Relaxed surfaces of Ca3B2O6 (R-3c)

Miller indices refer to the conventional cell with roughly a = 8.6 Å, c = 11.8 Å. A slab's termination, or an adsorbate's site, needn't be the most stable one. Unless it was free, the lattice is the bulk crystal's, which may come from another functional.

A (11-20) slab (12 B, 18 Ca and 36 O atoms), relaxed in r2SCAN:
66
Lattice="6.3397 0 0 0.9485 9.2464 0 0 0 26.7359" pbc="T T F"
O 0.763 1.194 7.725
O 2.882 3.429 7.725
Ca 1.403 5.276 7.723
Ca 3.19 8.594 7.723
Ca 4.992 2.312 7.99
O 3.585 6.377 8.213
O 1.007 7.493 8.213
O 5.524 4.819 8.366
O 5.408 9.051 8.366
B 4.543 5.653 8.911
B 6.389 8.216 8.911
B 0.841 1.131 9.076
B 2.803 3.492 9.076
O 1.778 0.298 9.712
O 1.866 4.325 9.712
O 6.271 1.805 9.885
O 3.713 2.818 9.885
O 4.471 5.736 10.315
Ca 2.296 6.935 10.299
O 6.461 8.133 10.315
Ca 3.926 0.63 10.611
Ca 6.057 3.994 10.611
Ca 0.767 0.688 11.846
Ca 2.877 3.935 11.846
O 1.249 5.762 11.987
O 3.344 8.108 11.987
Ca 5.466 6.935 12.072
O 3.082 1.748 12.611
O 0.562 2.875 12.611
O 4.985 0.302 12.758
O 4.998 4.322 12.758
B 4.021 1.084 13.37
B 5.963 3.539 13.37
B 1.325 5.707 13.366
B 3.267 8.163 13.366
O 2.29 4.925 13.978
O 2.303 8.945 13.978
O 6.726 6.371 14.125
O 4.206 7.499 14.125
O 3.944 1.138 14.749
Ca 1.822 2.312 14.664
O 6.04 3.485 14.749
Ca 4.411 5.311 14.89
Ca 6.521 8.558 14.89
Ca 1.231 5.253 16.125
Ca 3.362 8.617 16.125
O 0.827 1.113 16.421
Ca 4.992 2.312 16.437
O 2.817 3.51 16.421
O 3.575 6.428 16.851
O 1.018 7.442 16.851
O 5.422 4.921 17.024
O 5.51 8.948 17.024
B 4.485 5.754 17.66
B 6.447 8.115 17.66
B 0.899 1.03 17.825
B 2.745 3.593 17.825
O 1.88 0.196 18.37
O 1.764 4.427 18.37
O 6.281 1.754 18.523
O 3.703 2.87 18.523
Ca 2.296 6.935 18.746
Ca 4.098 0.653 19.012
Ca 5.885 3.971 19.012
O 4.407 5.817 19.01
O 6.526 8.053 19.01

A (11-23) slab (16 B, 24 Ca and 48 O atoms), relaxed in r2SCAN with the first 34 atoms held:
88
Lattice="6.3397 0 0 -0.4743 13.737 0 0 0 26.7704" pbc="T T F"
B 0.891 5.033 11.505
O 1.212 10.415 11.456
Ca 4.162 3.432 11.619
Ca -0.075 8.358 11.619
Ca 2.028 12.669 11.839
O -0.083 13.675 11.86
O 3.103 1.277 12.008
Ca 0.992 2.283 12.029
Ca 3.095 6.594 12.249
Ca 5.198 11.52 12.249
O 1.808 4.537 12.412
B 2.128 9.919 12.363
O 2.035 8.608 12.791
O 3.086 10.755 12.904
B 4.061 0.973 12.956
O 4.978 1.932 13.343
O 5.205 7.143 13.315
O 4.382 4.9 13.427
O 3.68 13.425 13.456
B 5.298 5.858 13.814
O 5.799 9.813 13.867
O 0.51 11.96 13.979
O 1.212 2.294 14.358
B 0.417 10.649 14.407
Ca 6.265 0.237 14.521
Ca 3.687 9.048 14.521
Ca 2.028 4.548 14.741
O -0.083 5.554 14.762
O 2.629 6.893 14.91
Ca 0.517 7.9 14.932
Ca 5.198 3.399 15.151
Ca 2.621 12.211 15.151
B 2.128 1.798 15.265
O 1.334 10.153 15.314
O 5.483 9.651 7.705
O 4.739 7.31 7.78
B 5.632 8.336 7.998
O 1.572 0.749 8.3
O -0.174 12.416 8.47
O 1.585 4.785 8.595
B 0.956 13.135 8.577
Ca 2.676 7.156 8.744
Ca 4.239 11.328 8.696
Ca 0.634 2.646 8.816
O 0.461 7.986 8.775
Ca 0.876 10.326 9.104
O 2.114 12.506 9.114
Ca 5.781 6.012 9.333
O 2.996 9.423 9.322
B 2.611 4.336 9.39
Ca 3.512 0.869 9.514
O 2.61 2.991 9.831
O 3.63 5.132 9.847
B 4.02 9.084 10.159
O 5.685 1.484 10.328
O 4.978 10.02 10.524
O 4.17 7.778 10.601
O 4.295 13.028 10.647
B 5.754 0.209 10.91
O -0.039 4.153 10.956
O 0.951 6.343 11.129
O 2.069 0.488 15.642
O 3.059 2.678 15.814
B 3.605 6.623 15.861
O 4.59 7.541 16.123
O 3.908 10.548 16.246
O 4.715 12.79 16.169
O 3.674 5.347 16.442
B 4.865 11.485 16.611
O 5.73 1.7 16.923
O 0.41 3.84 16.939
Ca 5.847 5.963 17.257
Ca 3.578 0.819 17.438
B 0.408 2.495 17.38
O 5.889 11.145 17.449
O 0.431 8.063 17.656
Ca 1.669 10.242 17.666
Ca 2.386 4.185 17.955
O 2.084 12.582 17.995
Ca -0.131 13.412 18.026
Ca 4.646 9.24 18.074
O 1.435 2.046 18.175
B 1.589 7.433 18.193
O 2.719 8.152 18.3
O 1.448 6.083 18.47
B 3.254 12.232 18.772
O 4.146 13.258 18.991
O 3.402 10.917 19.065
